Relaxed crystal structures

Li2WO4 (P212121), relaxed in r2SCAN:
{"group": "P2_12_12_1", "cell": {"a": 10.151, "b": 5.69, "c": 4.958}, "sites": [["Li", "4a", -0.0174, 0.0356, 0.2733], ["Li", "4a", 0.0776, 0.2665, 0.705], ["W", "4a", 0.2712, 0.2451, 0.1954], ["O", "4a", 0.0974, 0.2504, 0.0887], ["O", "4a", 0.4032, 0.2574, 0.4425], ["O", "4a", 0.176, 0.0109, 0.5052], ["O", "4a", 0.1768, 0.5065, 0.4896]]}

Li2WO4 (P2/c), relaxed in r2SCAN:
{"group": "P2/c", "cell": {"a": 5.409, "b": 5.778, "c": 5.196, "beta": 114.95}, "sites": [["W", "2e", 0, 0.1593, 0.25], ["Li", "2e", 0, 0.6334, 0.25], ["Li", "2f", 0.5, 0.3727, 0.25], ["O", "4g", 0.1974, 0.8818, 0.5202], ["O", "4g", 0.2412, 0.3688, 0.473]]}

Li2WO4 (P2/c), relaxed in r2SCAN:
{"group": "P2/c", "cell": {"a": 4.915, "b": 6.34, "c": 4.857, "beta": 105.29}, "sites": [["W", "2e", 0, 0.17, 0.25], ["Li", "2f", 0.5, 0.8798, 0.25], ["Li", "2f", 0.5, 0.4651, 0.25], ["O", "4g", 0.2225, 0.9117, 0.5047], ["O", "4g", 0.2578, 0.3435, 0.4664]]}

Ca2WO2N2 (Imma), relaxed in r2SCAN:
{"group": "Imma", "cell": {"a": 6.599, "b": 6.477, "c": 9.214}, "sites": [["W", "4e", 0, 0.25, 0.378], ["Ca", "4a", 0, 0, 0], ["Ca", "4d", 0.25, 0.25, 0.75], ["N", "8h", 0, 0.0232, 0.2643], ["O", "8i", 0.239, 0.25, 0.4934]]}

Li2WO4 (P-1), relaxed in r2SCAN:
{"group": "P-1", "cell": {"a": 5.352, "b": 4.021, "c": 8.76, "alpha": 89.7, "beta": 118.54, "gamma": 67.25}, "sites": [["W", "2i", 0.3001, 0.919, 0.1905], ["O", "2i", 0.3051, 0.3606, 0.1943], ["O", "2i", 0.188, 0.902, 0.9512], ["O", "2i", 0.7276, 0.6377, 0.308], ["O", "2i", 0.2464, 0.8821, 0.3825], ["Li", "2i", 0.7795, 0.1347, 0.2562], ["Li", "2i", 0.2258, 0.4063, 0.4344]]}

Li2WO4 (P-1), relaxed in PBEsol:
{"group": "P-1", "cell": {"a": 5.37, "b": 3.984, "c": 8.892, "alpha": 89.77, "beta": 119.38, "gamma": 67.59}, "sites": [["W", "2i", 0.2998, 0.916, 0.1904], ["O", "2i", 0.305, 0.3641, 0.193], ["O", "2i", 0.1872, 0.9031, 0.9523], ["O", "2i", 0.7303, 0.6368, 0.3082], ["O", "2i", 0.249, 0.8807, 0.3808], ["Li", "2i", 0.7786, 0.1331, 0.2512], ["Li", "2i", 0.2284, 0.4023, 0.4364]]}

Li2WO4 (I-4), relaxed in r2SCAN:
{"group": "I-4", "cell": {"a": 12.036, "c": 4.021}, "sites": [["W", "8g", 0.0474, 0.2209, 0.0649], ["O", "8g", 0.0473, 0.2243, 0.5078], ["O", "8g", 0.1362, 0.0853, 0.0049], ["O", "8g", 0.179, 0.2969, 0.0018], ["O", "8g", -0.0287, 0.3558, 0.0036], ["Li", "8g", 0.2094, 0.3171, 0.5149], ["Li", "8g", -0.0524, 0.3823, 0.5108]]}

Li2WO4 (P21/c), relaxed in r2SCAN:
{"group": "P2_1/n", "cell": {"a": 8.672, "b": 8.271, "c": 4.07, "beta": 89.16}, "sites": [["W", "4e", 0.1396, 0.1187, 0.0699], ["O", "4e", 0.1424, 0.1284, 0.5098], ["O", "4e", 0.0965, -0.1049, -0.0061], ["O", "4e", 0.3473, 0.1015, 0.0026], ["O", "4e", 0.102, 0.3338, 0.0058], ["Li", "4e", 0.3794, 0.1523, 0.5211], ["Li", "4e", 0.0914, 0.3727, 0.5245]]}

LiWO3(OH) (P-1), relaxed in r2SCAN:
{"group": "P-1", "cell": {"a": 7.881, "b": 3.913, "c": 5.712, "alpha": 90.68, "beta": 106.97, "gamma": 74.75}, "sites": [["W", "2i", 0.2133, 0.9555, 0.2168], ["O", "2i", 0.2057, 0.4141, 0.1946], ["O", "2i", 0.937, 0.0336, 0.1618], ["O", "2i", 0.2721, 0.8786, 0.5382], ["O", "2i", 0.4232, 0.7903, 0.1366], ["H", "2i", 0.8729, 0.0614, 0.2885], ["Li", "2i", 0.5155, 0.2537, 0.175]]}

CsWO3(OH) (P21/c), relaxed in r2SCAN:
{"group": "P2_1/a", "cell": {"a": 11.888, "b": 9.114, "c": 3.918, "beta": 87.27}, "sites": [["W", "4e", 0.0689, 0.1711, 0.0477], ["O", "4e", 0.066, 0.1505, 0.5061], ["O", "4e", 0.0913, -0.0603, -0.0196], ["O", "4e", -0.0037, 0.3371, 0.0086], ["O", "4e", 0.2121, 0.2248, -0.0184], ["H", "4e", 0.1516, -0.1248, 0.0446], ["Cs", "4e", 0.1661, 0.5176, 0.5045]]}

CsWO3(OH) (P21/c), relaxed in PBEsol:
{"group": "P2_1/a", "cell": {"a": 11.605, "b": 8.978, "c": 3.908, "beta": 88.01}, "sites": [["W", "4e", 0.0717, 0.1714, 0.0438], ["O", "4e", 0.0701, 0.152, 0.5064], ["O", "4e", 0.0926, -0.0622, -0.0129], ["O", "4e", -0.0042, 0.3396, 0.0061], ["O", "4e", 0.2187, 0.2297, -0.0153], ["H", "4e", 0.1575, -0.1318, 0.0215], ["Cs", "4e", 0.1655, 0.5184, 0.5054]]}

CsWO3(OH) (P21/c), relaxed in r2SCAN:
{"group": "P2_1/c", "cell": {"a": 8.376, "b": 8.559, "c": 7.878, "beta": 113.11}, "sites": [["Cs", "4e", 0.193, 0.125, 0.2134], ["W", "4e", 0.7223, 0.1189, 0.2467], ["O", "4e", 0.5483, 0.2092, 0.0398], ["O", "4e", 0.6239, 0.0428, 0.392], ["O", "4e", 0.8739, 0.2604, 0.3678], ["O", "4e", 0.8315, 0.9701, 0.1836], ["H", "4e", 0.5732, 0.3111, -0.008]]}

CsWO3(OH) (P21), relaxed in r2SCAN:
{"group": "P2_1", "cell": {"a": 4.052, "b": 5.515, "c": 9.935, "beta": 100.67}, "sites": [["W", "2a", 0.1464, 0, 0.1513], ["O", "2a", 0.5763, 0.9845, 0.1382], ["O", "2a", 0.0233, 0.6631, 0.0423], ["O", "2a", 0.1218, 0.3003, 0.2134], ["O", "2a", 0.1572, 0.8403, 0.3076], ["H", "2a", 0.0666, 0.5325, 0.1123], ["Cs", "2a", 0.6992, 0.4918, 0.3841]]}
